Relaxed structures from a DFT study of these cases, among others:
- the reaction Al* + F* + Hacac(g) → Al(acac)* + HF(g) at a top Al atom (originally bonded to 5 F) on α-AlF3(11-20)
- the reaction Al(acac)* + 2 F* → Al vacancy + AlF2(acac)(g) at a top Al atom (originally bonded to 5 F) on α-AlF3(11-20)
- the reaction Al* + 3 F* → Al vacancy + AlF3(g) at a top Al atom (originally bonded to 5 F) on α-AlF3(11-20)
- the reaction Al* + 3 F* + Hacac(g) → Al vacancy + AlF2(acac)(g) + HF(g) at a top Al atom (originally bonded to 5 F) on α-AlF3(11-20)
- the vacancy left by removing a top Al atom (originally bonded to 5 F) and 3 F on α-AlF3(11-20)
- the etch reaction AlF3(s) + Hacac(g) → AlF2(acac)(g) + HF(g) of bulk AlF3 (R-3c)
- the reaction Al* + F* + Sn(acac)2(g) → Al(acac)* + SnF(acac)(g) at a top Al atom (originally bonded to 5 F) on α-AlF3(11-20)
- the reaction Al* + 3 F* + Sn(acac)2(g) → Al vacancy + AlF2(acac)(g) + SnF(acac)(g) at a top Al atom (originally bonded to 5 F) on α-AlF3(11-20)

They can include metastable forms and reference structures, such as a clean host or a free molecule. Learned potentials proposed many of the starting structures, and made any amorphous part.

A slab (Al32C5F95H7O2), relaxed in r2SCAN+rVV10 with the first 20 atoms held:
141
Lattice="11.8504 0 0 4.3882 11.694 0 0 0 30" pbc="T T F"
F 0.965 1.328 6.005
F 8.915 1.521 6.021
F 5.028 4.251 6.005
F 12.96 4.435 6.013
F 9.062 7.156 6.022
F 5.164 7.356 6.008
F 13.143 10.1 6.006
F 9.213 10.267 6
F 6.961 2.878 6.901
F 11.018 5.801 6.902
F 15.077 8.724 6.902
F 7.287 11.648 6.902
Al 1.901 1.391 7.354
Al 7.961 1.445 7.357
Al 5.964 4.315 7.354
Al 12.016 4.366 7.356
Al 10.017 7.234 7.358
Al 4.225 7.288 7.354
Al 8.283 10.21 7.353
Al 14.081 10.161 7.354
F 12.883 2.877 7.973
F 5.096 5.802 7.972
F 9.154 8.725 7.973
F 13.211 11.648 7.973
F 6.493 0.764 8.124
F 3.363 2.061 8.145
F 10.554 3.69 8.138
F 7.428 4.997 8.126
F 2.764 6.61 8.129
F 11.486 7.916 8.12
F 6.823 9.537 8.149
F 15.543 10.842 8.137
F 12.605 5.261 8.746
F 1.317 0.503 8.762
F 8.547 2.331 8.763
F 5.379 3.422 8.757
F 9.436 6.349 8.764
F 4.806 8.181 8.757
F 13.494 9.27 8.755
F 8.873 11.104 8.753
F 10.859 1.418 9.247
F 3.074 4.335 9.222
F 7.119 7.268 9.242
F 11.181 10.185 9.224
Al 3.956 2.851 9.671
Al 9.971 2.91 9.671
Al 8.008 5.778 9.662
Al 14.029 5.824 9.659
Al 6.22 8.745 9.684
Al 12.069 8.694 9.657
Al 16.135 11.626 9.676
Al 10.299 11.673 9.658
F 4.939 1.416 10.123
F 8.983 4.341 10.124
F 13.044 7.26 10.117
F 5.253 10.189 10.135
F 7.323 0.601 10.563
F 2.572 2.231 10.62
F 11.367 3.52 10.598
F 6.598 5.153 10.563
F 3.571 6.434 10.592
F 10.656 8.074 10.558
F 7.622 9.385 10.597
F 14.726 10.994 10.577
F 13.403 4.961 11.104
F 12.679 9.543 11.143
F 9.673 10.837 11.148
F 0.536 0.768 11.168
F 9.352 2.073 11.158
F 4.579 3.684 11.161
F 8.618 6.619 11.152
F 5.575 7.904 11.158
F 6.97 2.882 11.582
F 10.979 5.783 11.563
F 15.04 8.697 11.617
F 7.311 11.673 11.664
Al 7.941 1.444 12.044
Al 5.993 4.317 12.047
Al 10.045 7.231 12.042
Al 1.928 1.41 12.105
Al 12.01 4.391 12.064
Al 4.16 7.257 12.099
Al 8.274 10.211 12.069
Al 14.09 10.151 12.053
F 12.891 2.894 12.515
F 5.106 5.79 12.506
F 9.163 8.72 12.484
F 13.222 11.657 12.486
F 6.516 0.873 12.949
F 11.481 7.794 12.94
F 10.621 3.796 13.041
F 7.425 4.89 12.953
F 2.789 6.663 13.044
F 6.863 9.642 13.003
F 15.525 10.726 12.957
F 3.305 1.99 13.105
F 12.614 5.269 13.466
F 1.32 0.611 13.63
F 8.51 2.234 13.587
F 5.456 3.515 13.589
F 9.465 6.465 13.59
F 4.789 8.1 13.574
F 13.511 9.399 13.593
F 8.869 10.967 13.612
F 11.202 10.188 13.689
F 10.857 1.417 13.786
F 7.127 7.263 13.762
F 3.097 4.33 13.923
Al 12.039 8.698 14.342
Al 10.347 11.649 14.344
Al 4.038 2.886 14.449
Al 9.956 2.887 14.394
Al 8.006 5.782 14.351
Al 6.232 8.735 14.37
Al 16.089 11.602 14.366
Al 14.005 5.8 14.554
F 4.959 1.367 14.82
F 9.003 4.361 14.824
F 5.26 10.188 14.834
F 13.056 7.351 14.883
O 3.546 6.4 15.552
F 11.007 8.646 15.633
F 7.088 5.704 15.724
F 15.168 11.5 15.726
F 11.296 11.69 15.69
F 7.074 8.732 15.789
F 10.642 2.773 15.887
O 13.192 4.888 15.88
F 3.573 3.033 16.026
C 3.586 6.396 16.847
C 13.479 4.939 17.13
H 5.653 6.819 17.055
H 4.599 8.224 17.165
C 4.7 7.173 17.452
C 2.672 5.715 17.642
H 12.814 3.051 17.765
H 11.581 4.282 17.811
C 12.636 4.099 18.019
H 4.706 7.107 18.537
H 2.814 5.737 18.712
H 12.856 4.26 19.071

A slab (Al32C5F95H7O2), relaxed in r2SCAN+rVV10 with the first 20 atoms held:
141
Lattice="11.8504 0 0 4.3882 11.694 0 0 0 30" pbc="T T F"
F 0.965 1.328 6.005
F 8.915 1.521 6.021
F 5.028 4.251 6.005
F 12.96 4.435 6.013
F 9.062 7.156 6.022
F 5.164 7.356 6.008
F 13.143 10.1 6.006
F 9.213 10.267 6
F 6.961 2.878 6.901
F 11.018 5.801 6.902
F 15.077 8.724 6.902
F 7.287 11.648 6.902
Al 1.901 1.391 7.354
Al 7.961 1.445 7.357
Al 5.964 4.315 7.354
Al 12.016 4.366 7.356
Al 10.017 7.234 7.358
Al 4.225 7.288 7.354
Al 8.283 10.21 7.353
Al 14.081 10.161 7.354
F 12.883 2.877 7.973
F 5.096 5.802 7.972
F 9.154 8.725 7.973
F 13.211 11.648 7.973
F 6.493 0.764 8.123
F 3.363 2.06 8.145
F 10.554 3.689 8.137
F 7.428 4.997 8.126
F 2.764 6.61 8.129
F 11.486 7.916 8.12
F 6.823 9.537 8.149
F 15.543 10.842 8.137
F 12.604 5.261 8.746
F 1.317 0.503 8.762
F 8.546 2.331 8.764
F 5.379 3.422 8.758
F 9.437 6.349 8.765
F 4.806 8.181 8.757
F 13.494 9.27 8.756
F 8.873 11.104 8.754
F 10.859 1.418 9.247
F 3.074 4.334 9.222
F 7.12 7.268 9.242
F 11.181 10.184 9.224
Al 3.955 2.851 9.671
Al 9.971 2.91 9.671
Al 8.008 5.778 9.662
Al 14.029 5.823 9.659
Al 6.22 8.746 9.684
Al 12.069 8.694 9.656
Al 16.135 11.626 9.676
Al 10.299 11.673 9.657
F 4.939 1.415 10.123
F 8.983 4.341 10.124
F 13.044 7.26 10.117
F 5.253 10.189 10.136
F 7.323 0.601 10.561
F 2.572 2.231 10.621
F 11.367 3.52 10.597
F 6.598 5.154 10.564
F 3.571 6.434 10.591
F 10.656 8.074 10.558
F 7.623 9.386 10.596
F 14.727 10.993 10.578
F 13.403 4.96 11.104
F 12.679 9.543 11.143
F 9.673 10.837 11.148
F 0.536 0.768 11.169
F 9.352 2.073 11.158
F 4.579 3.684 11.161
F 8.619 6.619 11.153
F 5.575 7.904 11.158
F 6.97 2.883 11.581
F 10.979 5.783 11.564
F 15.039 8.697 11.617
F 7.312 11.674 11.665
Al 7.94 1.444 12.043
Al 5.993 4.317 12.047
Al 10.046 7.231 12.042
Al 1.928 1.41 12.105
Al 12.009 4.391 12.063
Al 4.16 7.256 12.099
Al 8.275 10.212 12.069
Al 14.09 10.151 12.053
F 12.889 2.894 12.515
F 5.106 5.79 12.506
F 9.163 8.72 12.485
F 13.22 11.656 12.485
F 6.512 0.874 12.945
F 11.479 7.795 12.942
F 10.619 3.795 13.039
F 7.425 4.89 12.954
F 2.789 6.662 13.043
F 6.862 9.642 13.001
F 15.525 10.725 12.958
F 3.303 1.99 13.107
F 12.612 5.268 13.467
F 1.319 0.611 13.63
F 8.507 2.232 13.587
F 5.456 3.515 13.589
F 9.465 6.465 13.591
F 4.789 8.099 13.575
F 13.511 9.399 13.594
F 8.87 10.966 13.613
F 11.202 10.189 13.693
F 10.853 1.413 13.784
F 7.126 7.261 13.762
F 3.094 4.327 13.921
Al 12.041 8.698 14.344
Al 10.347 11.652 14.343
Al 4.039 2.888 14.45
Al 9.955 2.886 14.392
Al 8.006 5.782 14.351
Al 6.234 8.736 14.368
Al 16.088 11.601 14.366
Al 14.005 5.798 14.552
F 4.954 1.366 14.82
F 9.001 4.359 14.823
F 5.26 10.187 14.834
F 13.057 7.349 14.882
O 3.548 6.398 15.548
F 11.017 8.652 15.64
F 6.919 0.016 15.681
F 7.096 5.71 15.729
F 15.171 11.501 15.73
F 7.082 8.738 15.783
F 10.649 2.776 15.881
O 13.193 4.889 15.882
F 3.589 3.048 16.03
C 3.586 6.402 16.843
C 13.475 4.95 17.132
H 5.654 6.817 17.051
H 4.607 8.228 17.152
C 4.702 7.178 17.445
C 2.667 5.729 17.641
H 12.821 3.067 17.79
H 11.577 4.287 17.805
C 12.631 4.117 18.026
H 4.708 7.118 18.53
H 2.807 5.759 18.711
H 12.84 4.296 19.077
